Relaxed point defects in Dy6Ni16Si7 (Pmm2)

Each is one defect in a periodic cell, named by the atoms that it adds and removes. Nearby atoms may have rearranged, and its site needn't be the most stable one. Unless it was free, the lattice is the bulk crystal's, which may come from another functional.

One interstitial H atom (Dy12HNi32Si14), relaxed in r2SCAN with the lattice free:
59
Lattice="0 7.7667 0.0011 0 0.0016 9.4532 11.6086 -11.6501 -0.0017" pbc="T T T"
Dy 0.004 0.119 0.045
Dy 7.864 -7.768 0.093
Dy 7.861 -3.876 0.09
Dy 3.755 0.008 0.09
Dy 0.004 3.777 0.054
Dy 3.752 3.882 0.095
Ni 9.714 -9.705 0.98
Ni 1.902 1.945 0.982
Si 5.855 -5.822 1.218
Si 5.76 -1.938 1.219
Ni 10.15 -5.817 1.356
Ni 1.466 5.833 1.358
Ni 9.561 -7.911 2.428
Ni 7.793 -5.826 2.399
Ni 5.803 -3.881 2.377
Ni 9.551 -3.73 2.424
Ni 3.823 -1.942 2.399
Ni 7.683 -1.94 2.41
Ni 5.813 0.003 2.377
Ni 2.065 0.153 2.425
Ni 3.933 1.943 2.41
Ni 2.055 3.739 2.43
Si 0.004 4.535 3.007
Si 0.004 7.157 3.011
Si 3.931 -3.864 3.609
Si 7.674 -3.904 3.605
Si 3.942 -0.021 3.605
Si 7.685 0.019 3.61
Dy 9.601 -1.963 4.739
Dy 2.015 1.921 4.74
Dy 9.626 -5.815 4.809
Dy 1.989 -1.931 4.81
Dy 5.832 -5.826 4.911
Dy 5.784 -1.943 4.911
Ni 0.004 7.71 5.346
H 0.004 2.304 5.353
Ni 0.004 3.944 5.354
Ni 7.767 -7.767 5.804
Ni 7.76 -3.885 5.805
Ni 3.856 -0.001 5.805
Ni 3.849 3.883 5.806
Ni 0.004 1.928 6.931
Ni 0.004 5.824 7.007
Ni 9.797 -7.7 7.113
Ni 9.807 -3.931 7.093
Ni 1.809 -0.047 7.094
Ni 1.819 3.95 7.114
Ni 7.866 -5.826 7.233
Ni 5.806 -3.879 7.199
Ni 3.749 -1.943 7.234
Ni 7.724 -1.941 7.17
Ni 5.81 0.004 7.199
Ni 3.892 1.943 7.171
Si 9.719 -9.703 8.185
Si 1.897 1.947 8.186
Si 5.853 -5.821 8.3
Si 5.763 -1.938 8.3
Si 9.808 -5.815 8.428
Si 1.808 5.835 8.43
